Relaxed structures: P-43m Cu3NbSe4(100) on F-43m ZnS(100)

2 cells of Cu3NbSe4(100) on 4 of ZnS(100), with [01-1] along [01-1]; the film is strained by −4.5% and −4.5% in the plane and +2.3% along its normal. The learned potential PET-MAD placed the film on the substrate, for up to three pairs of terminations. DFT then relaxed up to 6 Å on each side of the interface, with the rest of the substrate held and the rest of the film rigid, and the same atoms of each slab alone.

The interface (24 Cu, 8 Nb, 28 S, 32 Se and 28 Zn atoms), relaxed in r2SCAN+rVV10:
120
Lattice="0 7.595 0 -7.595 0 0 0 0 53.76" pbc="T T F"
Zn -5.702 1.901 6.712
Zn -1.904 5.698 6.712
S -3.593 1.901 6.908
S -0.215 1.901 6.912
S -7.39 5.699 6.908
S -4.012 5.699 6.912
Zn -3.8 0.003 8.299
Zn -0.002 0.001 8.299
Zn -3.799 3.799 8.299
Zn -0.002 3.801 8.299
S -5.699 3.783 9.649
S -1.901 7.58 9.649
S -5.698 0.018 9.651
S -1.901 3.815 9.651
Zn -5.696 1.901 11.01
Zn -1.898 1.899 10.989
Zn -5.696 5.696 10.989
Zn -1.898 5.698 11.01
S -3.798 1.899 12.332
S 0 1.899 12.332
S -3.798 5.696 12.332
S 0 5.696 12.332
Zn -3.798 0 13.675
Zn 0 0 13.675
Zn -3.798 3.798 13.675
Zn 0 3.798 13.675
S -5.696 0 15.018
S -1.899 0 15.018
S -5.696 3.798 15.018
S -1.899 3.798 15.018
Zn -5.696 1.899 16.36
Zn -1.899 1.899 16.36
Zn -5.696 5.696 16.36
Zn -1.899 5.696 16.36
S -3.798 1.899 17.703
S 0 1.899 17.703
S -3.798 5.696 17.703
S 0 5.696 17.703
Zn -3.795 0 19.039
Zn -7.593 3.797 19.035
Zn -3.795 3.797 19.039
Zn -7.593 0 19.053
S -5.698 3.796 20.374
S -1.892 3.795 20.374
S -5.685 7.593 20.394
S -1.905 7.593 20.394
Zn -5.636 1.91 21.726
Zn -1.951 1.91 21.727
Zn -5.636 5.681 21.726
Zn -1.951 5.681 21.726
S -7.59 1.806 23.043
S -7.591 5.784 23.042
S -3.794 2.093 23.133
S -3.793 5.496 23.132
Zn -3.794 7.592 23.653
Zn -7.589 3.795 24.02
Cu -7.59 7.592 24.424
Se -5.633 0.001 25.849
Se -5.732 3.8 25.83
Se -1.851 3.791 25.829
Se -1.949 7.588 25.849
Cu -5.712 1.922 27.303
Cu -1.88 1.913 27.303
Nb -3.791 3.796 27.261
Cu -5.703 5.678 27.305
Cu -1.87 5.668 27.304
Nb -7.589 7.593 27.318
Se -3.796 1.833 28.747
Se -3.786 5.758 28.748
Se -7.593 1.966 28.784
Se -7.585 5.626 28.786
Cu -3.792 3.796 30.144
Cu -7.589 0 30.167
Se -1.956 0.005 31.558
Se -5.754 3.803 31.558
Se -1.828 3.79 31.556
Se -5.625 7.588 31.556
Cu -5.687 1.896 33.019
Cu -1.89 1.898 33.032
Nb -3.789 3.795 33.024
Cu -5.687 5.696 33.032
Cu -1.889 5.694 33.019
Nb -7.587 7.593 33.024
Se -3.793 1.834 34.493
Se -7.581 1.961 34.491
Se -7.59 5.631 34.493
Se -3.784 5.758 34.491
Cu -7.589 -0.001 35.902
Cu -3.792 3.797 35.902
Se -1.956 0.005 37.311
Se -5.754 3.803 37.311
Se -1.828 3.79 37.309
Se -5.625 7.588 37.309
Cu -5.687 1.896 38.772
Cu -1.89 1.898 38.785
Nb -3.789 3.795 38.777
Cu -5.687 5.696 38.785
Cu -1.889 5.694 38.772
Nb -7.587 7.593 38.777
Se -3.793 1.834 40.246
Se -7.581 1.961 40.244
Se -7.59 5.631 40.246
Se -3.784 5.758 40.244
Cu -7.589 -0.001 41.655
Cu -3.792 3.797 41.655
Se -5.763 3.8 43.014
Se -1.818 3.799 43.014
Se -1.949 0.003 43.075
Se -5.631 7.593 43.077
Nb -3.79 3.796 44.448
Cu -5.727 1.926 44.506
Cu -1.853 1.928 44.508
Cu -5.73 5.665 44.511
Cu -1.853 5.671 44.504
Nb -7.587 0 44.574
Se -3.792 5.801 45.947
Se -3.788 1.792 45.955
Se -7.586 1.953 45.996
Se -7.589 5.643 45.999
Cu -3.792 3.799 47.075

The strained slab of P-43m Cu3NbSe4(100) alone (24 Cu, 8 Nb and 32 Se atoms), relaxed in r2SCAN+rVV10:
64
Lattice="0 7.595 0 -7.595 0 0 0 0 35.84" pbc="T T F"
Cu -7.587 0.007 6.757
Se -5.749 3.8 7.81
Se -1.827 3.797 7.81
Se -5.586 0.002 7.87
Se -1.991 0.001 7.871
Nb -3.788 3.799 9.223
Cu -5.732 1.947 9.307
Cu -1.846 1.946 9.309
Cu -1.845 5.65 9.307
Cu -5.73 5.652 9.307
Nb -7.586 0.001 9.384
Se -3.79 1.839 10.729
Se -3.787 5.759 10.729
Se -7.586 1.98 10.817
Se -7.585 5.617 10.816
Cu -3.79 3.799 12.139
Cu -7.587 0.001 12.188
Se -1.954 0.007 13.566
Se -5.752 3.804 13.566
Se -1.826 3.792 13.563
Se -5.623 7.589 13.563
Cu -5.685 1.897 15.026
Cu -1.888 1.9 15.039
Nb -3.787 3.797 15.031
Cu -5.685 5.697 15.039
Cu -1.887 5.695 15.026
Nb -7.585 7.594 15.031
Se -3.791 1.835 16.5
Se -7.579 1.962 16.498
Se -7.588 5.633 16.5
Se -3.782 5.759 16.498
Cu -7.587 0.001 17.909
Cu -3.789 3.798 17.909
Se -1.954 0.007 19.319
Se -5.752 3.804 19.319
Se -1.826 3.792 19.317
Se -5.623 7.589 19.317
Cu -5.685 1.897 20.779
Cu -1.888 1.9 20.792
Nb -3.787 3.797 20.784
Cu -5.685 5.697 20.792
Cu -1.887 5.695 20.779
Nb -7.585 7.594 20.784
Se -3.791 1.835 22.253
Se -7.579 1.962 22.251
Se -7.588 5.633 22.253
Se -3.782 5.759 22.251
Cu -7.587 0.001 23.662
Cu -3.789 3.798 23.662
Se -5.761 3.801 25.021
Se -1.816 3.8 25.021
Se -1.946 0.004 25.082
Se -5.629 7.594 25.084
Cu -5.724 1.927 26.513
Cu -1.851 1.929 26.516
Nb -3.788 3.798 26.455
Cu -5.728 5.667 26.518
Cu -1.851 5.673 26.511
Nb -7.585 0.001 26.581
Se -3.786 1.794 27.962
Se -7.584 1.954 28.003
Se -7.587 5.644 28.007
Se -3.789 5.803 27.955
Cu -3.79 3.8 29.082

The interface (24 Cu, 8 Nb, 28 S, 32 Se and 28 Zn atoms), relaxed in r2SCAN+rVV10:
120
Lattice="0 7.595 0 -7.595 0 0 0 0 57.6" pbc="T T F"
S -0.004 1.899 7.278
S -3.802 5.696 7.278
Zn -0.004 0.452 8.887
Zn -0.002 3.349 8.886
Zn -3.801 4.25 8.887
Zn -3.8 7.146 8.886
S -5.699 0.003 10.149
S -1.901 3.8 10.149
S -1.905 0.003 10.151
S -5.702 3.801 10.151
Zn -5.673 1.902 11.503
Zn -1.927 1.902 11.505
Zn -5.725 5.699 11.505
Zn -1.876 5.699 11.503
S -0.003 1.899 12.831
S -3.8 5.696 12.831
S -3.8 1.899 12.86
S -0.003 5.697 12.86
Zn -3.798 0 14.186
Zn 0 0 14.186
Zn -3.798 3.798 14.186
Zn 0 3.798 14.186
S -5.696 0 15.529
S -1.899 0 15.529
S -5.696 3.798 15.529
S -1.899 3.798 15.529
Zn -5.696 1.899 16.872
Zn -1.899 1.899 16.872
Zn -5.696 5.696 16.872
Zn -1.899 5.696 16.872
S -3.798 1.899 18.214
S 0 1.899 18.214
S -3.798 5.696 18.214
S 0 5.696 18.214
Zn -3.798 0 19.557
Zn 0 0 19.557
Zn -3.798 3.798 19.557
Zn 0 3.798 19.557
S -5.696 0.001 20.91
S -5.696 3.797 20.889
S -1.899 3.804 20.907
S -1.899 7.589 20.895
Zn -5.696 1.924 22.243
Zn -1.899 1.882 22.232
Zn -5.696 5.674 22.238
Zn -1.899 5.716 22.255
S -3.792 1.903 23.589
S -0.005 1.901 23.588
S -7.588 5.664 23.607
S -3.804 5.666 23.607
Zn -7.19 7.567 24.828
Zn -4.204 7.57 24.828
Zn -3.341 3.767 24.914
Zn -0.455 3.763 24.913
S -5.698 0.246 26.411
S -1.897 3.833 26.517
Cu -5.695 6.285 27.941
Se -7.54 1.883 29.049
Se -3.851 1.868 29.047
Se -3.731 5.692 29.101
Se -0.068 5.71 29.103
Nb -1.899 1.874 30.475
Cu -7.572 3.746 30.529
Cu -3.839 3.727 30.53
Cu -7.544 0.032 30.562
Cu -3.833 0.014 30.558
Nb -5.697 5.659 30.603
Se -5.705 3.675 32.032
Se -1.907 3.842 31.963
Se -1.893 7.515 31.982
Se -5.688 0.033 32.063
Cu -1.9 1.883 33.381
Cu -5.697 5.643 33.423
Se -7.531 1.862 34.802
Se -3.862 1.875 34.804
Se -3.733 5.66 34.802
Se -0.064 5.672 34.804
Nb -1.897 1.867 36.27
Cu -7.592 3.766 36.265
Cu -3.795 3.768 36.278
Nb -5.695 5.665 36.27
Cu -7.593 7.565 36.278
Cu -3.795 7.563 36.265
Se -5.689 0.032 37.737
Se -5.698 3.704 37.739
Se -1.892 3.83 37.737
Se -1.901 7.501 37.739
Cu -1.9 1.869 39.148
Cu -5.697 5.666 39.148
Se -7.531 1.862 40.555
Se -3.862 1.875 40.557
Se -3.733 5.66 40.555
Se -0.064 5.672 40.557
Nb -1.897 1.867 42.023
Cu -7.592 3.766 42.018
Cu -3.795 3.768 42.031
Nb -5.695 5.665 42.023
Cu -7.593 7.565 42.031
Cu -3.795 7.563 42.018
Se -5.689 0.032 43.49
Se -5.698 3.704 43.492
Se -1.892 3.83 43.49
Se -1.901 7.501 43.492
Cu -1.9 1.869 44.901
Cu -5.697 5.666 44.901
Se -7.521 1.871 46.26
Se -3.871 1.872 46.26
Se -3.739 5.665 46.323
Se -0.057 5.67 46.321
Nb -1.898 1.868 47.694
Cu -7.556 0 47.755
Cu -7.556 3.743 47.75
Cu -3.838 3.737 47.757
Nb -5.695 5.667 47.82
Cu -3.835 7.593 47.752
Se -5.694 0.025 49.242
Se -5.697 3.715 49.246
Se -1.9 3.873 49.194
Se -1.896 7.459 49.201
Cu -1.9 1.871 50.321
